Relaxed point defects in Mg4Zn7O11 (Cc)

Each is one defect in a periodic cell, named by the atoms that it adds and removes. Nearby atoms may have rearranged, and its site needn't be the most stable one. Unless it was free, the lattice is the bulk crystal's, which may come from another functional.

O in place of one Zn atom (Mg16O45Zn27, charge -1, atomic moments summing to 0.9 μB), loosely relaxed in r2SCAN:
88
Lattice="1.9137 5.6183 -8.0682 -1.9137 5.6183 8.0682 11.4545 -2.8092 0.0177" pbc="T T T"
O 5.49 4.719 -7.932
O 8.5 3.856 -7.542
Zn 2.626 4.707 -6.561
Zn 5.69 3.721 -6.242
Zn 8.666 4.72 -5.813
O 12.271 1.885 -5.692
Zn 11.693 3.753 -5.451
O 3.897 3.759 -5.339
O 6.867 4.703 -4.963
Zn 6.278 6.569 -4.766
O 9.887 3.731 -4.604
Zn 9.385 1.843 -4.354
O 1.466 7.535 -4.239
Mg 0.969 3.757 -4.001
O 4.504 6.566 -3.91
Mg 4.007 4.697 -3.632
O 7.583 1.892 -3.522
Mg 7.036 3.748 -3.266
O 10.644 0.917 -3.156
Mg 10.059 4.622 -2.855
O 2.221 4.678 -2.811
O 5.253 3.76 -2.462
Zn 1.651 6.548 -2.534
O 10.96 6.63 -2.383
Zn 4.673 1.895 -2.236
Zn 4.644 7.54 -2.19
O 8.278 4.68 -2.078
Zn 7.713 0.928 -1.81
Zn 7.699 6.548 -1.821
O 11.301 3.703 -1.678
Zn 10.744 1.835 -1.426
O 2.91 1.881 -1.33
O 2.865 7.519 -1.337
Zn 2.319 3.745 -1.073
Zn 2.266 9.428 -1.081
O 5.902 0.963 -1.009
O 5.831 6.532 -1.01
Zn 5.356 4.667 -0.721
O 8.943 1.872 -0.571
Zn 8.422 3.773 -0.328
O 8.406 7.512 -0.347
O 0.525 3.715 -0.213
O 0.667 9.251 -0.055
Mg 11.441 -0.991 0.049
Mg 0.036 7.458 0.015
O 3.567 4.685 0.137
Mg 3.032 0.949 0.392
Mg 3.125 6.589 0.374
O 6.614 3.738 0.493
Mg 6.343 7.514 0.642
Mg 6.057 1.876 0.697
O 9.672 -0.907 0.897
O 9.696 4.689 0.856
Mg 9.157 6.565 1.126
O 1.263 0.967 1.237
Mg 9.138 0.954 1.159
O 1.319 6.533 1.195
Zn 0.714 4.694 1.491
O 4.438 7.505 1.517
O 4.299 1.876 1.566
O 7.307 0.975 1.886
Zn 3.721 3.739 1.855
O 7.364 6.516 2.025
Zn 6.742 4.704 2.207
O 10.379 1.882 2.37
Zn 9.823 3.753 2.582
O 1.937 3.751 2.722
Zn 1.394 7.502 2.906
Zn 1.338 1.887 2.964
O 4.958 4.669 3.089
Zn 4.482 6.599 3.253
O 8.008 3.767 3.43
Zn 7.272 1.991 3.534
O -0.394 7.513 3.771
Mg -0.907 3.815 4.115
O 2.675 6.577 4.103
O 8.568 0.723 4.321
Mg 2.148 4.722 4.408
O 5.615 1.898 4.524
Mg 5.115 3.767 4.825
O 0.397 4.725 5.243
Mg 8.17 4.666 5.168
Zn -0.28 6.543 5.528
O 3.343 3.774 5.62
O 6.384 4.693 5.976
O 9.456 3.898 6.349
Zn 3.435 4.699 7.358
Zn 6.51 3.801 7.735

O in place of one Zn atom (Mg16O45Zn27, charge -3, atomic moments summing to 0.9 μB), relaxed in r2SCAN:
88
Lattice="1.9137 5.6183 -8.0682 -1.9137 5.6183 8.0682 11.4545 -2.8092 0.0177" pbc="T T T"
O 5.466 4.697 -7.992
O 8.511 3.72 -7.524
Zn 2.592 4.795 -6.483
Zn 5.641 3.78 -6.26
O 12.191 1.983 -5.66
Zn 8.782 4.778 -5.696
Zn 11.816 3.899 -5.52
O 3.852 3.797 -5.36
O 6.803 4.74 -5.041
O 10.634 5.344 -4.901
Zn 9.213 1.594 -4.301
O 9.104 3.485 -4.315
O 1.687 7.533 -4.294
Mg 12.381 1.005 -3.963
O 4.575 6.598 -3.928
Mg 4.085 4.739 -3.67
O 7.402 1.69 -3.412
Mg 7.25 3.7 -3.386
O 10.613 0.881 -3.123
Mg 10.046 4.698 -3.028
O 2.272 4.706 -2.869
Zn 1.653 6.586 -2.591
O 5.352 3.775 -2.54
O 11.04 6.268 -2.548
Zn 4.667 1.949 -2.314
Zn 4.75 7.571 -2.227
O 8.276 4.729 -2.012
O 11.294 3.646 -1.785
Zn 7.762 6.606 -1.823
Zn 7.651 0.898 -1.635
O 2.864 1.913 -1.392
Zn 10.68 1.851 -1.402
O 2.894 7.55 -1.377
Zn 10.743 7.594 -1.293
Zn 2.354 3.806 -1.128
Zn 2.248 9.421 -1.147
O 5.754 0.977 -1.028
O 5.893 6.612 -0.933
Zn 5.444 4.715 -0.821
O 8.942 1.856 -0.486
O 8.931 7.542 -0.504
Zn 8.378 -1.806 -0.281
O 0.588 3.783 -0.261
Zn 8.438 3.765 -0.327
Mg 11.433 4.76 -0.155
O 0.582 9.438 -0.068
Mg 0.075 1.92 -0.039
O 3.621 4.748 0.048
Mg 3.055 0.946 0.312
Mg 3.052 6.606 0.321
O 6.594 3.759 0.449
O 9.772 -0.901 0.735
Mg 5.944 1.941 0.665
O 9.714 4.751 0.823
Mg 6.072 7.5 0.795
O 1.238 6.629 1.079
O 1.293 1 1.176
Mg 9.101 6.579 1.178
Mg 9.016 0.863 1.353
O 7.112 0.764 1.467
O 4.204 1.926 1.54
Zn 0.651 4.776 1.453
O 4.261 7.499 1.577
Zn 3.72 3.806 1.777
O 7.296 6.514 1.939
Zn 6.755 4.603 2.218
O 10.372 1.926 2.355
O 1.949 3.85 2.638
Zn 9.736 3.766 2.568
Zn 1.318 7.546 2.816
Zn 1.507 1.944 2.899
O 4.932 4.685 3.043
Zn 4.525 1.019 3.299
Zn 4.341 6.547 3.3
O 8.032 3.902 3.421
O -0.429 7.587 3.736
Mg 10.356 0.897 4.071
O 2.515 6.586 4.064
Mg 2.051 4.717 4.392
O 5.502 1.927 4.637
Mg 5.133 3.776 4.784
Mg 8.128 4.626 5.173
O 0.281 4.712 5.179
Zn -0.266 6.567 5.418
O 3.32 3.851 5.596
O 6.352 4.685 6.02
O 9.433 3.791 6.358
Zn 3.486 4.684 7.397

Mg in place of one O atom (Mg17O43Zn28, charge +2), loosely relaxed in r2SCAN:
88
Lattice="1.9137 5.6183 -8.0682 -1.9137 5.6183 8.0682 11.4545 -2.8092 0.0177" pbc="T T T"
O 8.535 3.672 -7.578
Zn 2.627 4.612 -6.602
Zn 5.638 3.691 -6.238
Zn 8.687 4.633 -5.876
O 12.28 1.79 -5.742
O 3.832 3.665 -5.361
Zn 11.876 3.702 -5.418
O 6.883 4.64 -5.027
O 10.004 3.74 -4.687
Zn 6.318 6.514 -4.737
Zn 9.404 1.865 -4.406
Mg 0.973 3.662 -4.044
O 4.52 6.468 -3.917
Mg 4.028 4.592 -3.638
O 7.601 1.851 -3.546
Mg 7.067 3.726 -3.303
O 10.649 0.91 -3.202
Mg 10.123 4.704 -2.985
O 2.222 4.593 -2.85
Zn 1.673 6.503 -2.809
O 5.305 3.735 -2.435
Zn 4.805 1.872 -2.172
O 8.34 4.69 -2.166
Zn 4.641 7.439 -2.195
Zn 7.741 0.918 -1.806
O 11.375 3.737 -1.835
Zn 7.66 6.503 -1.798
Zn 10.775 1.89 -1.499
O 2.796 7.436 -1.407
Zn 10.716 7.405 -1.367
O 3.021 1.932 -1.211
Zn 2.33 3.802 -1.06
Zn 2.348 9.354 -1.146
O 5.875 6.514 -0.953
O 5.957 0.89 -0.94
Zn 5.357 4.621 -0.671
O 9.001 1.857 -0.583
O 8.936 7.483 -0.627
Zn 8.393 3.736 -0.452
O 0.504 3.683 -0.265
O 0.573 9.329 -0.283
Mg 0.039 1.776 -0.056
Mg 0.1 7.443 -0.131
O 3.569 10.267 0.091
O 3.562 4.659 0.198
Mg 3.029 6.533 0.359
Mg 3.095 0.895 0.459
O 6.667 3.711 0.517
O 9.721 4.761 0.63
Mg 6.094 1.848 0.764
Mg 6.061 7.434 0.774
O 9.748 -0.978 0.881
Mg 9.157 0.892 1.128
Mg 9.099 6.57 1.093
O 1.269 0.872 1.177
O 1.215 6.504 1.184
Zn 0.698 4.629 1.449
O 4.324 1.847 1.621
O 4.266 7.435 1.578
O 7.357 0.887 1.913
Zn 3.658 3.668 1.906
O 7.336 6.491 1.953
Zn 9.835 3.819 2.216
Zn 6.748 4.639 2.253
O 10.326 1.873 2.463
O 1.76 3.603 2.769
Zn 1.377 7.409 2.924
Zn 1.23 1.633 2.991
O 4.947 4.616 3.106
Zn 4.423 6.527 3.32
O 8.162 3.645 3.474
Zn 7.356 1.748 3.632
O -0.504 7.312 3.789
Mg -0.638 3.358 3.882
O 2.594 6.508 4.19
Mg 9.77 2.731 4.387
Mg 2.076 4.639 4.419
O 5.66 1.849 4.545
O 8.892 0.97 4.802
Mg 5.085 3.702 4.843
O 0.184 4.698 5.132
Mg 8.094 4.742 5.169
O 3.283 3.7 5.619
Zn 0.06 6.661 5.619
O 6.359 4.647 6.003
O 9.464 3.663 6.2
Zn 3.475 4.627 7.355
Zn 6.504 3.754 7.765

Mg in place of one O atom (Mg17O43Zn28, charge +4), loosely relaxed in r2SCAN:
88
Lattice="1.9137 5.6183 -8.0682 -1.9137 5.6183 8.0682 11.4545 -2.8092 0.0177" pbc="T T T"
O 5.471 4.653 -7.913
O 8.585 3.74 -7.55
Zn 2.604 4.733 -6.576
Zn 5.621 3.733 -6.182
Zn 11.326 3.447 -5.767
Zn 8.6 4.656 -5.819
O 12.256 1.814 -5.742
O 3.82 3.838 -5.346
O 6.865 4.608 -4.932
O 9.871 3.692 -4.609
Zn 6.515 6.452 -4.585
Zn 9.325 1.768 -4.282
Mg 0.957 3.725 -4.024
O 4.645 6.475 -3.768
Mg 4.004 4.649 -3.584
O 7.553 1.836 -3.464
Mg 7.007 3.687 -3.206
O 10.568 6.468 -3.169
O 10.663 0.879 -3.125
Mg 10.03 4.62 -2.891
O 2.197 4.615 -2.798
O 5.219 3.706 -2.404
Zn 4.683 1.844 -2.181
Zn 1.685 6.325 -2.19
O 8.258 4.661 -2.058
Zn 4.734 7.533 -2.112
Zn 7.639 0.896 -1.75
O 11.308 3.712 -1.693
Zn 7.676 6.505 -1.734
Zn 10.675 1.832 -1.412
Zn 10.631 7.423 -1.433
O 2.884 7.525 -1.365
O 2.835 1.872 -1.299
Zn 2.317 9.405 -1.097
Zn 2.321 3.724 -1.028
O 5.835 0.913 -0.889
O 5.887 6.547 -0.867
Zn 5.355 4.656 -0.705
O 8.91 1.842 -0.564
O 8.918 7.498 -0.512
Mg 11.513 -1.108 -0.308
Zn 8.325 3.717 -0.34
O 0.516 9.45 -0.252
O 0.49 3.661 -0.106
Mg 11.457 4.767 -0.027
O 3.503 4.748 0.143
Mg 3.05 0.879 0.338
Mg 3.173 6.672 0.388
O 6.539 3.694 0.542
Mg 5.968 1.849 0.824
O 9.684 4.64 0.773
Mg 6.133 7.488 0.838
O 9.871 -0.881 0.943
Mg 8.991 0.941 1.134
Mg 9.098 6.453 1.132
O 1.346 6.783 1.132
O 1.176 1.102 1.251
Zn 0.848 5.024 1.343
O 4.351 7.521 1.646
O 4.118 1.844 1.718
Mg 0.05 2.795 1.821
Zn 3.779 3.84 1.818
O 7.243 0.905 1.979
O 7.361 6.515 2.02
Zn 6.738 4.664 2.234
O 10.463 1.692 2.305
Zn 9.793 3.763 2.463
O 1.749 3.676 2.63
Zn 2.265 1.778 2.77
Zn 1.423 7.573 2.95
O 4.934 4.67 3.109
O 8.051 3.646 3.36
Zn 4.406 6.578 3.359
Zn 7.384 1.817 3.709
O -0.429 7.457 3.694
O 2.574 6.532 4.148
Mg 10.232 1.628 4.234
Mg 2.082 4.645 4.391
O 5.679 1.909 4.642
Mg 5.111 3.765 4.838
Mg 8.149 4.639 5.047
O 0.337 4.697 5.24
Zn -0.128 6.609 5.427
O 3.323 3.762 5.611
O 6.42 4.685 5.983
O 9.418 3.59 6.116
Zn 3.442 4.628 7.378
Zn 6.464 3.751 7.656

Mg in place of one O atom (Mg17O43Zn28, charge +3, atomic moments summing to 0.5 μB), loosely relaxed in r2SCAN:
88
Lattice="1.9137 5.6183 -8.0682 -1.9137 5.6183 8.0682 11.4545 -2.8092 0.0177" pbc="T T T"
O 8.543 3.672 -7.575
Zn 2.633 4.612 -6.607
Zn 5.628 3.683 -6.233
Zn 8.634 4.648 -5.884
O 12.277 1.776 -5.756
Zn 11.614 3.575 -5.639
O 3.821 3.671 -5.363
O 6.858 4.639 -5.014
O 9.945 3.739 -4.674
Zn 6.358 6.509 -4.71
Zn 9.36 1.841 -4.378
Mg 0.968 3.655 -4.048
O 4.528 6.476 -3.882
Mg 4.038 4.59 -3.644
O 7.578 1.854 -3.525
Mg 7.063 3.729 -3.291
O 10.649 0.919 -3.202
Mg 10.116 4.707 -2.976
O 2.234 4.56 -2.849
Zn 1.706 6.378 -2.528
O 5.302 3.744 -2.431
Zn 4.814 1.882 -2.175
O 8.338 4.695 -2.159
Zn 4.68 7.462 -2.165
Zn 7.719 0.918 -1.794
O 11.361 3.738 -1.818
Zn 7.675 6.507 -1.786
Zn 10.749 1.876 -1.489
Zn 10.718 7.407 -1.373
O 2.834 7.459 -1.374
O 3.026 1.922 -1.223
Zn 2.345 9.377 -1.139
Zn 2.346 3.766 -1.034
O 5.937 0.893 -0.923
O 5.895 6.523 -0.938
Zn 5.361 4.636 -0.678
O 8.988 1.859 -0.583
O 8.947 7.492 -0.616
Zn 8.363 3.729 -0.455
O 0.512 3.688 -0.274
O 0.571 9.331 -0.283
Mg 0.041 1.782 -0.085
Mg 0.076 7.457 -0.11
O 3.582 10.25 0.097
O 3.562 4.677 0.188
Mg 3.119 0.873 0.417
Mg 3.042 6.547 0.396
O 6.643 3.707 0.524
O 9.703 4.739 0.628
O 9.738 -0.956 0.834
Mg 6.066 1.851 0.78
Mg 6.068 7.437 0.792
O 1.275 0.872 1.147
Mg 9.132 0.904 1.125
Mg 9.088 6.533 1.078
O 1.214 6.513 1.176
Zn 0.673 4.652 1.428
O 4.275 1.847 1.647
O 4.28 7.439 1.602
O 7.336 0.884 1.918
Zn 3.711 3.714 1.889
O 7.344 6.493 1.967
Zn 9.821 3.807 2.217
Zn 6.757 4.638 2.251
O 10.324 1.858 2.455
Zn 1.576 1.715 2.837
O 1.763 3.65 2.763
Zn 1.375 7.41 2.919
O 4.958 4.629 3.108
Zn 4.414 6.53 3.338
O 8.163 3.635 3.468
Zn 7.37 1.745 3.636
O -0.506 7.309 3.774
Mg -0.615 3.365 3.872
O 2.585 6.522 4.194
Mg 9.775 2.724 4.386
Mg 2.083 4.658 4.432
O 5.676 1.855 4.557
O 8.916 0.951 4.793
Mg 5.094 3.709 4.835
O 0.189 4.694 5.133
Mg 8.104 4.741 5.155
O 3.295 3.711 5.614
Zn 0.067 6.672 5.593
O 6.365 4.663 5.981
O 9.468 3.657 6.191
Zn 3.483 4.623 7.354
Zn 6.479 3.758 7.712

Zn in place of one O atom (Mg16O43Zn29, charge +2), relaxed in r2SCAN:
88
Lattice="1.9137 5.6183 -8.0682 -1.9137 5.6183 8.0682 11.4545 -2.8092 0.0177" pbc="T T T"
O 5.452 4.665 -7.941
O 8.535 3.735 -7.577
Zn 2.636 4.598 -6.648
Zn 5.598 3.693 -6.231
Zn 8.554 4.719 -5.886
O 12.274 1.945 -5.737
Zn 11.182 3.584 -5.726
O 3.812 3.761 -5.362
O 6.813 4.629 -4.986
Zn 1.984 6.77 -4.981
Zn 6.491 6.495 -4.652
O 9.71 3.728 -4.582
Zn 9.292 1.77 -4.313
Mg 12.407 0.953 -4.006
O 4.61 6.529 -3.885
Mg 4.035 4.662 -3.635
O 7.534 1.852 -3.477
Mg 7.046 3.718 -3.253
O 10.639 0.926 -3.175
O 10.663 6.497 -3.194
O 2.221 4.698 -2.867
Mg 10.022 4.673 -2.888
Zn 1.613 6.544 -2.537
O 5.261 3.746 -2.449
Zn 4.662 1.906 -2.16
Zn 4.678 7.524 -2.158
O 8.254 4.688 -2.056
Zn 7.639 0.913 -1.754
Zn 7.708 6.555 -1.781
O 11.289 3.745 -1.724
Zn 10.738 7.499 -1.485
Zn 10.699 1.872 -1.45
O 2.856 7.492 -1.367
O 2.838 1.876 -1.317
Zn 2.305 3.768 -1.118
Zn 2.316 9.367 -1.118
O 5.833 0.939 -0.886
O 5.914 6.588 -0.949
Zn 5.406 4.699 -0.753
O 8.913 1.871 -0.584
O 8.969 7.497 -0.584
O 0.513 3.736 -0.258
Zn 8.374 3.754 -0.32
O 0.508 9.34 -0.278
Mg 11.446 -0.938 0.031
Mg 11.445 4.647 0.008
O 3.576 4.733 0.034
Mg 3.045 0.901 0.339
Mg 3.034 6.583 0.365
O 6.57 3.749 0.536
O 9.638 -0.919 0.843
Mg 6.002 1.901 0.811
Mg 6.086 7.488 0.781
O 9.676 4.675 0.855
Mg 9.065 0.951 1.127
Mg 9.141 6.524 1.101
O 1.254 6.585 1.19
O 1.218 0.984 1.357
Zn 0.679 4.721 1.439
O 4.291 7.468 1.575
O 4.147 1.904 1.669
Zn 3.876 3.972 1.759
O 7.269 0.947 1.965
O 7.377 6.59 1.954
Zn 6.82 4.719 2.238
O 10.347 1.831 2.327
Zn 9.803 3.728 2.575
Zn 2.308 2.076 2.728
O 2.028 3.929 2.655
Zn 1.367 7.475 2.941
O 5.023 4.729 3.095
Zn 4.394 6.599 3.338
O 8.025 3.745 3.453
Zn 7.498 1.868 3.702
O -0.437 7.51 3.775
Mg -0.952 3.816 4.046
O 2.609 6.596 4.182
Mg 2.102 4.741 4.441
O 5.714 1.907 4.566
Mg 5.134 3.765 4.792
O 0.305 4.679 5.222
Mg 8.173 4.686 5.168
Zn -0.277 6.559 5.496
O 3.337 3.76 5.594
O 6.374 4.703 5.967
O 9.393 3.748 6.392
Zn 3.439 4.647 7.35
Zn 6.47 3.755 7.648

Zn in place of one O atom (Mg16O43Zn29, charge +4), loosely relaxed in r2SCAN:
88
Lattice="1.9137 5.6183 -8.0682 -1.9137 5.6183 8.0682 11.4545 -2.8092 0.0177" pbc="T T T"
O 8.494 3.758 -7.536
Zn 5.641 3.706 -6.221
Zn 11.258 3.593 -5.758
Zn 8.537 4.709 -5.831
O 12.39 2.002 -5.681
O 3.768 3.85 -5.376
O 6.747 4.659 -4.893
Zn 2.556 5.739 -4.885
Zn 6.436 6.548 -4.712
O 9.801 3.75 -4.59
Zn 9.318 1.795 -4.312
Mg 12.363 0.875 -3.987
O 4.31 6.506 -4.001
Mg 4.268 4.532 -3.584
O 7.571 1.861 -3.466
O 10.629 0.91 -3.16
Mg 7.123 3.718 -3.187
O 10.617 6.541 -3.218
O 2.294 4.734 -3.031
Mg 10.047 4.705 -2.891
O 5.368 3.686 -2.331
Zn 4.693 1.857 -2.157
Zn 4.691 7.512 -2.226
Zn 1.65 6.304 -2.143
O 8.308 4.724 -2.023
Zn 7.707 6.57 -1.765
Zn 7.614 0.916 -1.743
O 11.281 3.701 -1.745
Zn 10.652 7.543 -1.504
Zn 10.619 1.832 -1.436
O 2.899 7.477 -1.372
O 2.866 1.9 -1.329
Zn 2.351 9.348 -1.225
Zn 2.342 3.735 -1.058
O 5.891 6.606 -0.974
O 5.806 0.901 -0.861
Zn 5.433 4.724 -0.683
O 8.871 1.886 -0.564
O 8.937 7.549 -0.552
O 0.485 9.27 -0.466
O 0.538 3.756 -0.298
Zn 8.352 3.773 -0.298
Mg 11.391 4.632 -0.016
O 3.567 4.774 0.024
Mg 11.441 -0.924 0.055
O 3.482 10.246 0.126
Mg 3.085 0.889 0.305
Mg 3.078 6.63 0.412
O 6.571 3.763 0.59
Mg 5.992 1.913 0.806
Mg 6.109 7.494 0.779
O 9.648 -0.875 0.866
O 9.662 4.726 0.851
Mg 9.006 0.969 1.148
O 1.26 6.647 1.148
Mg 9.156 6.567 1.112
Zn 0.891 10.117 1.124
O 1.236 0.911 1.307
Zn 0.659 4.784 1.39
O 4.324 7.5 1.605
O 4.109 1.926 1.664
Zn 3.872 4.001 1.765
O 7.211 0.942 1.989
O 7.405 6.61 1.967
O 10.328 1.895 2.256
Zn 6.812 4.752 2.279
Zn 9.738 3.778 2.542
Zn 2.174 2.142 2.587
O 1.989 3.981 2.613
Zn 1.335 7.488 2.92
O 5.002 4.748 3.109
Zn 4.418 6.624 3.36
O 8.004 3.739 3.484
Zn 7.39 1.886 3.7
O -0.449 7.477 3.764
Mg 10.377 1.377 4.073
O 2.606 6.654 4.149
Mg 2.11 4.786 4.396
O 5.611 1.908 4.577
Mg 5.1 3.785 4.809
O 0.326 4.739 5.195
Mg 8.132 4.681 5.199
Zn -0.281 6.61 5.53
O 3.285 3.758 5.571
O 6.34 4.705 5.996
O 9.392 3.761 6.406
Zn 3.412 4.61 7.345
Zn 6.424 3.804 7.696

Zn in place of one O atom (Mg16O43Zn29, charge -2), loosely relaxed in r2SCAN:
88
Lattice="1.9137 5.6183 -8.0682 -1.9137 5.6183 8.0682 11.4545 -2.8092 0.0177" pbc="T T T"
O 8.522 3.722 -7.607
Zn 2.612 4.772 -6.597
Zn 5.578 3.712 -6.242
Zn 8.579 4.711 -5.906
O 12.228 1.877 -5.763
Zn 11.384 3.694 -5.647
O 3.792 3.777 -5.352
O 6.82 4.657 -5.039
Zn 6.379 6.555 -4.788
O 9.693 3.704 -4.628
Zn 9.302 1.798 -4.35
Zn 1.601 7.272 -4.314
Mg 0.952 3.837 -4.011
O 4.62 6.569 -3.959
Mg 4.002 4.745 -3.649
O 7.527 1.854 -3.491
Mg 7.103 3.758 -3.323
O 10.618 0.91 -3.174
O 10.594 6.58 -3.143
Mg 10.208 4.634 -2.937
O 2.224 4.673 -2.783
O 5.302 3.794 -2.518
Zn 4.745 1.941 -2.233
Zn 1.488 6.492 -2.214
Zn 4.619 7.482 -2.217
O 8.354 4.675 -2.132
Zn 7.716 6.512 -1.852
Zn 7.665 0.877 -1.796
Zn 10.667 1.776 -1.401
O 2.954 1.901 -1.382
O 11.098 3.666 -1.442
Zn 10.731 7.516 -1.408
O 2.909 7.462 -1.19
Zn 2.341 3.74 -1.061
Zn 2.295 9.333 -1.111
O 5.862 0.914 -0.953
O 5.929 6.589 -0.985
Zn 5.423 4.697 -0.779
O 8.927 7.472 -0.604
O 8.869 1.808 -0.546
Zn 8.482 3.75 -0.402
O 0.53 3.702 -0.23
O 0.504 9.352 -0.226
Mg 0.027 1.822 0.057
O 3.631 4.707 0.067
Mg 11.416 4.698 0.147
O 3.595 10.24 0.081
Mg 3.214 0.899 0.27
O 6.658 3.751 0.452
Mg 3.052 6.522 0.491
O 9.62 -0.953 0.716
Mg 6.156 1.884 0.72
Mg 6.06 7.489 0.748
O 9.622 4.724 0.901
O 1.441 0.89 1.004
Mg 9.088 6.564 1.107
Mg 9.137 0.891 1.159
O 1.243 6.578 1.254
O 4.365 1.866 1.532
Zn 0.701 4.677 1.49
O 4.306 7.473 1.621
Zn 3.892 3.766 1.766
O 7.341 0.931 1.944
O 7.323 6.576 1.934
Zn 6.82 4.688 2.18
O 10.334 1.921 2.33
Zn 9.782 3.79 2.598
O 2.137 3.932 2.594
Zn 1.628 2.001 2.697
Zn 1.361 7.512 2.987
O 5.05 4.689 3.057
Zn 4.41 6.533 3.336
O 8.006 3.738 3.448
Zn 7.441 1.849 3.679
O -0.455 7.554 3.809
Mg 10.417 1.173 4.112
O 2.61 6.553 4.162
Mg 2.086 4.675 4.391
O 5.675 1.88 4.514
Mg 5.112 3.723 4.746
O 0.312 4.733 5.242
Mg 8.166 4.669 5.156
Zn -0.251 6.61 5.543
O 3.333 3.734 5.554
O 6.358 4.663 5.903
O 9.396 3.763 6.371
Zn 3.452 4.613 7.293
Zn 6.444 3.736 7.619

Zn in place of one O atom (Mg16O43Zn29, charge +3, atomic moments summing to 0.6 μB), loosely relaxed in r2SCAN:
88
Lattice="1.9137 5.6183 -8.0682 -1.9137 5.6183 8.0682 11.4545 -2.8092 0.0177" pbc="T T T"
O 8.522 3.746 -7.558
Zn 2.721 4.555 -6.756
Zn 5.64 3.692 -6.233
Zn 8.548 4.712 -5.859
O 12.365 1.981 -5.696
Zn 11.323 3.682 -5.675
O 3.824 3.754 -5.385
O 6.786 4.655 -4.94
Zn 2.246 6.171 -4.756
Zn 6.41 6.528 -4.692
O 9.787 3.755 -4.594
Zn 9.324 1.807 -4.328
Mg 12.385 0.889 -4.004
O 4.391 6.519 -3.979
Mg 4.141 4.575 -3.645
O 7.567 1.865 -3.481
O 10.637 0.917 -3.173
Mg 7.073 3.722 -3.222
O 10.646 6.518 -3.207
O 2.251 4.749 -2.988
Mg 10.021 4.695 -2.885
O 5.298 3.722 -2.404
Zn 1.598 6.443 -2.27
Zn 4.68 1.876 -2.166
Zn 4.685 7.509 -2.214
O 8.27 4.707 -2.038
Zn 7.631 0.917 -1.759
Zn 7.705 6.568 -1.775
O 11.25 3.733 -1.701
Zn 10.703 7.52 -1.494
Zn 10.649 1.846 -1.445
O 2.886 7.496 -1.362
O 2.849 1.894 -1.341
Zn 2.33 3.759 -1.109
Zn 2.336 9.375 -1.145
O 5.896 6.595 -0.974
O 5.827 0.928 -0.881
Zn 5.416 4.709 -0.723
O 8.889 1.886 -0.578
O 8.956 7.522 -0.573
O 0.534 3.747 -0.295
Zn 8.364 3.771 -0.305
O 0.501 9.318 -0.348
Mg -0.005 1.876 0.028
Mg 11.402 4.659 0.027
O 3.566 4.753 0.021
O 3.539 10.27 0.124
Mg 3.068 0.895 0.309
Mg 3.059 6.606 0.394
O 6.566 3.755 0.554
O 9.648 -0.884 0.848
Mg 5.991 1.906 0.809
Mg 6.103 7.49 0.77
O 9.653 4.715 0.877
Mg 9.029 0.967 1.13
Mg 9.15 6.573 1.118
O 1.255 6.612 1.162
O 1.235 0.933 1.313
Zn 0.66 4.757 1.399
O 4.319 7.473 1.587
O 4.117 1.921 1.66
Zn 3.871 3.981 1.759
O 7.241 0.945 1.972
O 7.389 6.6 1.959
Zn 6.819 4.734 2.249
O 10.335 1.861 2.288
Zn 2.173 2.122 2.605
Zn 9.764 3.746 2.576
O 1.999 3.97 2.628
Zn 1.368 7.462 2.931
O 5.015 4.732 3.095
Zn 4.419 6.604 3.348
O 8.002 3.737 3.473
Zn 7.436 1.867 3.699
O -0.431 7.48 3.771
Mg 10.455 1.156 4.055
O 2.621 6.608 4.167
Mg 2.109 4.753 4.421
O 5.645 1.893 4.559
Mg 5.122 3.769 4.795
O 0.316 4.69 5.211
Mg 8.147 4.683 5.185
Zn -0.284 6.562 5.509
O 3.318 3.749 5.58
O 6.354 4.702 5.984
O 9.391 3.756 6.397
Zn 3.445 4.632 7.342
Zn 6.459 3.781 7.682
